Relaxed surfaces of In2AlAsSe3 (Cm)

Miller indices refer to the conventional cell with roughly a = 13.9 Å, b = 4.1 Å, c = 7.2 Å, beta = 98.5°. A slab's termination, or an adsorbate's site, needn't be the most stable one. Unless it was free, the lattice is the bulk crystal's, which may come from another functional.

A (010) slab (4 Al, 4 As, 8 In and 12 Se atoms), relaxed in r2SCAN+rVV10 with the first 14 atoms held:
28
Lattice="7.0213 0 0 -2.1466 13.3949 0 0 0 20.4153" pbc="T T F"
Se 1.329 1.072 9.195
Se 6.153 4.131 9.195
In -1.06 6.728 9.195
As 3.495 7.565 9.195
In 3.488 10.201 9.195
Se 1.104 11.02 9.195
Al 1.351 13.328 9.195
In 0.014 0.031 11.22
As 4.569 0.868 11.22
In 4.562 3.503 11.22
Se 2.177 4.323 11.22
Al 2.424 6.631 11.22
Se 0.255 7.77 11.22
Se 5.079 10.828 11.22
Se 2.68 4.63 6.274
As 4.339 0.754 6.989
Se 0.124 7.494 7.053
Se 4.973 10.815 7.169
Al 2.129 6.485 7.521
In 4.36 3.259 7.553
In 4.513 13.229 7.58
In 5.586 6.532 12.835
In 3.286 9.957 12.863
Al 1.056 13.182 12.894
Se 6.047 4.118 13.246
Se 1.198 0.797 13.362
As 3.266 7.451 13.426
Se 1.606 11.328 14.141

A (010) slab with O added as an adsorbate (4 Al, 4 As, 8 In, 1 O and 12 Se atoms), relaxed in r2SCAN+rVV10 with the first 14 atoms held:
29
Lattice="7.0213 0 0 -2.1466 13.3949 0 0 0 20.4153" pbc="T T F"
Se 2.68 4.63 5.024
As 4.339 0.754 5.739
Se 0.124 7.494 5.803
Se 4.973 10.815 5.919
In 4.36 3.259 6.303
Al 2.129 6.485 6.271
In 4.513 13.229 6.33
Se 1.329 1.072 7.945
Se 6.153 4.131 7.945
In -1.06 6.728 7.945
As 3.495 7.565 7.945
In 3.488 10.201 7.945
Se 1.104 11.02 7.945
Al 1.351 13.328 7.945
Se 2.264 4.187 9.464
Al 2.437 6.469 9.9
As 4.641 0.843 9.951
Se 5.12 10.814 10
In 0.116 0.078 10.089
In 4.639 3.502 10.112
Se 0.28 7.664 10.102
O 3.522 6.864 11.2
Al 1.217 13.244 11.733
In 5.766 6.568 11.934
In 3.625 10.166 11.981
Se 1.303 0.744 12.241
Se 5.945 4.078 12.219
As 3.598 7.674 12.867
Se 1.93 11.6 13.181

A (010) slab with S added as an adsorbate (4 Al, 4 As, 8 In, 1 S and 12 Se atoms), relaxed in r2SCAN+rVV10 with the first 14 atoms held:
29
Lattice="7.0213 0 0 -2.1466 13.3949 0 0 0 20.4153" pbc="T T F"
Se 2.68 4.63 5.024
As 4.339 0.754 5.739
Se 0.124 7.494 5.803
Se 4.973 10.815 5.919
In 4.36 3.259 6.303
Al 2.129 6.485 6.271
In 4.513 13.229 6.33
Se 1.329 1.072 7.945
Se 6.153 4.131 7.945
In -1.06 6.728 7.945
As 3.495 7.565 7.945
In 3.488 10.201 7.945
Se 1.104 11.02 7.945
Al 1.351 13.328 7.945
Se 2.292 4.322 9.708
Se 0.233 7.783 9.941
As 4.632 0.853 9.965
Al 2.414 6.638 9.969
Se 5.127 10.795 9.965
In 0.106 0.057 10.087
In 4.682 3.524 10.135
Al 1.213 13.134 11.696
In -0.961 6.631 11.951
S 2.635 7.604 12.036
In 3.849 10.167 12.105
Se 1.313 0.66 12.246
Se 6.044 4.141 12.201
Se 1.853 11.402 13.061
As 4.449 8.016 13.455

A (010) slab with S added as an adsorbate (4 Al, 4 As, 8 In, 1 S and 12 Se atoms), relaxed in r2SCAN+rVV10 with the first 14 atoms held:
29
Lattice="7.0213 0 0 -2.1466 13.3949 0 0 0 20.4153" pbc="T T F"
Se 2.68 4.63 5.024
As 4.339 0.754 5.739
Se 0.124 7.494 5.803
Se 4.973 10.815 5.919
In 4.36 3.259 6.303
Al 2.129 6.485 6.271
In 4.513 13.229 6.33
Se 1.329 1.072 7.945
Se 6.153 4.131 7.945
In -1.06 6.728 7.945
As 3.495 7.565 7.945
In 3.488 10.201 7.945
Se 1.104 11.02 7.945
Al 1.351 13.328 7.945
Se 2.302 4.326 9.713
As 4.663 0.806 9.963
Al 2.442 6.648 10.029
Se 0.211 7.716 10.049
Se 5.11 10.845 9.976
In 4.661 3.446 10.138
In 0.156 0.113 10.151
In 5.584 6.485 11.676
In 3.425 9.928 11.658
S 1.006 10.822 11.715
Al 1.231 13.103 11.691
Se 6.099 4.09 12.157
Se 1.399 0.763 12.282
As 3.266 7.425 12.267
Se 2.345 11.735 13.416

A (010) slab with S added as an adsorbate (4 Al, 4 As, 8 In, 1 S and 12 Se atoms), relaxed in r2SCAN+rVV10 with the first 14 atoms held:
29
Lattice="7.0213 0 0 -2.1466 13.3949 0 0 0 20.4153" pbc="T T F"
Se 2.68 4.63 5.024
As 4.339 0.754 5.739
Se 0.124 7.494 5.803
Se 4.973 10.815 5.919
In 4.36 3.259 6.303
Al 2.129 6.485 6.271
In 4.513 13.229 6.33
Se 1.329 1.072 7.945
Se 6.153 4.131 7.945
In -1.06 6.728 7.945
As 3.495 7.565 7.945
In 3.488 10.201 7.945
Se 1.104 11.02 7.945
Al 1.351 13.328 7.945
Se 2.254 4.329 9.631
As 4.615 0.859 9.953
Al 2.457 6.634 9.971
Se 0.228 7.767 9.992
In 0.091 0.072 10.111
In 4.629 3.509 10.092
Se 4.995 10.798 10.075
In 3.067 10.102 11.657
Al 1.168 13.335 11.78
In -1.017 6.579 11.931
Se 1.276 0.92 12.194
Se 5.87 4.124 12.244
As 2.635 7.623 12.248
Se 1.931 11.73 13.227
S 4.678 8.102 13.255

A (010) slab with S added as an adsorbate (4 Al, 4 As, 8 In, 1 S and 12 Se atoms), relaxed in r2SCAN+rVV10 with the first 14 atoms held:
29
Lattice="7.0213 0 0 -2.1466 13.3949 0 0 0 20.4153" pbc="T T F"
Se 2.68 4.63 5.024
As 4.339 0.754 5.739
Se 0.124 7.494 5.803
Se 4.973 10.815 5.919
In 4.36 3.259 6.303
Al 2.129 6.485 6.271
In 4.513 13.229 6.33
Se 1.329 1.072 7.945
Se 6.153 4.131 7.945
In -1.06 6.728 7.945
As 3.495 7.565 7.945
In 3.488 10.201 7.945
Se 1.104 11.02 7.945
Al 1.351 13.328 7.945
Se 2.283 4.332 9.646
In 0.083 0.078 10.036
As 4.608 0.822 9.955
Al 2.424 6.649 10.011
Se 5.111 10.817 9.986
In 4.635 3.454 10.126
Se 0.204 7.733 10.053
In 5.552 6.499 11.655
In 3.382 9.99 11.716
Al 3.685 0.04 12.063
Se 6.041 4.099 12.166
As 3.232 7.454 12.226
Se 1.226 0.032 12.405
S 2.592 1.735 12.986
Se 2.431 11.685 13.317

A (010) slab with S added as an adsorbate (4 Al, 4 As, 8 In, 1 S and 12 Se atoms), relaxed in r2SCAN+rVV10 with the first 14 atoms held:
29
Lattice="7.0213 0 0 -2.1466 13.3949 0 0 0 20.4153" pbc="T T F"
Se 2.68 4.63 5.024
As 4.339 0.754 5.739
Se 0.124 7.494 5.803
Se 4.973 10.815 5.919
In 4.36 3.259 6.303
Al 2.129 6.485 6.271
In 4.513 13.229 6.33
Se 1.329 1.072 7.945
Se 6.153 4.131 7.945
In -1.06 6.728 7.945
As 3.495 7.565 7.945
In 3.488 10.201 7.945
Se 1.104 11.02 7.945
Al 1.351 13.328 7.945
Se 2.204 4.395 9.753
As 4.616 0.824 9.948
Al 2.476 6.785 9.958
In 0.085 0.021 10.101
In 4.645 3.466 10.146
Se 4.966 10.773 10.105
Se 0.15 7.467 10.18
In 3.049 9.841 11.684
Al 1.104 13.216 11.679
In 0.566 5.326 11.823
As 3.665 7.313 12.048
Se 1.311 0.991 12.118
Se 5.561 4.014 12.446
Se 1.478 11.348 12.962
S 2.051 6.477 13.383

A (010) slab (4 Al, 4 As, 8 In and 12 Se atoms), relaxed in r2SCAN+rVV10 with the first 14 atoms held:
28
Lattice="7.0213 0 0 -2.1466 13.3949 0 0 0 20.4153" pbc="T T F"
Se 2.68 4.63 5.024
As 4.339 0.754 5.739
Se 0.124 7.494 5.803
Se 4.973 10.815 5.919
In 4.36 3.259 6.303
Al 2.129 6.485 6.271
In 4.513 13.229 6.33
Se 1.329 1.072 7.945
Se 6.153 4.131 7.945
In -1.06 6.728 7.945
As 3.495 7.565 7.945
In 3.488 10.201 7.945
Se 1.104 11.02 7.945
Al 1.351 13.328 7.945
Se 2.29 4.307 9.638
As 4.633 0.82 9.965
Al 2.431 6.622 10.005
Se 0.225 7.737 10.039
Se 5.098 10.805 10.019
In 0.109 0.064 10.099
In 4.65 3.465 10.127
In 5.578 6.506 11.641
In 3.299 9.914 11.623
Al 1.145 13.169 11.679
Se 6.09 4.11 12.138
Se 1.321 0.842 12.2
As 3.246 7.404 12.22
Se 1.634 11.293 12.92
